Relaxed surfaces of Co4Si4Ce3Ca (P4mm)

Miller indices refer to the conventional cell with roughly a = 5.7 Å, c = 7.0 Å. A slab's termination, or an adsorbate's site, needn't be the most stable one. Unless it was free, the lattice is the bulk crystal's, which may come from another functional.

A (001) slab (2 Ca, 6 Ce, 8 Co and 8 Si atoms, net moment 1 μB), relaxed in r2SCAN with the first 8 atoms held:
24
Lattice="5.7284 0 0 0 5.7284 0 0 0 26.6416" pbc="T T F"
Si 0 0 11.054
Si 2.864 2.864 11.095
Ce 2.864 0 12.089
Ce 0 2.864 12.089
Ca 0 0 14.57
Ce 2.864 2.864 14.553
Si 2.864 0 15.556
Si 0 2.864 15.556
Ca 0 0 7.797
Ce 2.864 2.864 7.842
Si 2.864 0 8.793
Si 0 2.864 8.793
Co 1.443 1.443 9.935
Co 4.285 1.443 9.935
Co 1.443 4.285 9.935
Co 4.285 4.285 9.935
Co 1.444 1.444 16.723
Co 4.284 1.444 16.723
Co 1.444 4.284 16.723
Co 4.284 4.284 16.723
Si 0 0 17.818
Si 2.864 2.864 17.846
Ce 2.864 0 18.84
Ce 0 2.864 18.84
